Relaxed crystal structures

Sn2SbO6 (P42/mnm), relaxed in r2SCAN+rVV10:
{"group": "P4_2/mnm", "cell": {"a": 4.8, "c": 9.764}, "sites": [["Sb", "2a", 0, 0, 0], ["Sn", "4e", 0, 0, 0.3334], ["O", "4f", 0.3064, 0.3064, 0], ["O", "8j", 0.3059, 0.3059, 0.3323]]}

BaLaSn2O6 (R32), relaxed in r2SCAN+rVV10:
{"group": "R32", "cell": {"a": 5.916, "c": 14.319}, "sites": [["La", "3a", 0, 0, 0], ["Ba", "3b", 0, 0, 0.5], ["Sn", "6c", 0, 0, 0.2502], ["O", "9d", 0.4072, 0, 0], ["O", "9e", 0.5519, 0, 0.5]]}

Ba2SnSbO6 (P4/mmm), relaxed in r2SCAN+rVV10:
{"group": "P4/mmm", "cell": {"a": 4.173, "c": 8.344}, "sites": [["Sn", "1a", 0, 0, 0], ["Sb", "1b", 0, 0, 0.5], ["Ba", "2h", 0.5, 0.5, 0.2449], ["O", "2f", 0, 0.5, 0], ["O", "2e", 0, 0.5, 0.5], ["O", "2g", 0, 0, 0.2467]]}

Ba2SnSbO6 (P4/mmm), relaxed in r2SCAN+rVV10:
{"group": "P4/mmm", "cell": {"a": 5.912, "c": 8.352}, "sites": [["Sb", "1a", 0, 0, 0], ["Sb", "1d", 0.5, 0.5, 0.5], ["Sn", "1c", 0.5, 0.5, 0], ["Sn", "1b", 0, 0, 0.5], ["Ba", "4i", 0, 0.5, 0.2481], ["O", "4j", 0.2562, 0.2562, 0], ["O", "4k", 0.2574, 0.2574, 0.5], ["O", "2g", 0, 0, 0.2578], ["O", "2h", 0.5, 0.5, 0.2586]]}

Ba2SnSbO6 (I4/mmm), relaxed in r2SCAN+rVV10:
{"group": "I4/mmm", "cell": {"a": 5.913, "c": 16.659}, "sites": [["Sb", "2a", 0, 0, 0], ["Sb", "2b", 0, 0, 0.5], ["Sn", "4e", 0, 0, 0.251], ["Ba", "8g", 0, 0.5, 0.1274], ["O", "4e", 0, 0, 0.1297], ["O", "4e", 0, 0, 0.376], ["O", "8h", 0.2637, 0.2637, 0], ["O", "8f", 0.25, 0.25, 0.25]]}

Ba2SnSbO6 (R3m), relaxed in r2SCAN+rVV10:
{"group": "R3m", "cell": {"a": 5.893, "c": 29.091}, "sites": [["Sb", "3a", 0, 0, 0], ["Sb", "3a", 0, 0, 0.7552], ["Sn", "3a", 0, 0, 0.5035], ["Sn", "3a", 0, 0, 0.2503], ["Ba", "3a", 0, 0, 0.3777], ["Ba", "3a", 0, 0, 0.1267], ["Ba", "3a", 0, 0, 0.8778], ["Ba", "3a", 0, 0, 0.6276], ["O", "9b", 0.8249, 0.1751, 0.0501], ["O", "9b", 0.5023, 0.4977, 0.129], ["O", "9b", 0.1678, 0.8322, 0.2103], ["O", "9b", 0.8363, 0.1637, 0.2919]]}

Ba7Sn4Sb3O21 (R-3m), relaxed in r2SCAN+rVV10:
{"group": "R-3m", "cell": {"a": 5.894, "c": 50.53}, "sites": [["Sb", "3a", 0, 0, 0], ["Sn", "6c", 0, 0, 0.1432], ["Sn", "6c", 0, 0, 0.2857], ["Sb", "6c", 0, 0, 0.4287], ["Ba", "6c", 0, 0, 0.0717], ["Ba", "6c", 0, 0, 0.2139], ["Ba", "6c", 0, 0, 0.3572], ["Ba", "3b", 0, 0, 0.5], ["O", "18h", 0.8346, 0.1654, 0.0235], ["O", "18h", 0.4988, 0.5012, 0.0716], ["O", "18h", 0.167, 0.833, 0.1188], ["O", "9d", 0.5, 0, 0.5]]}
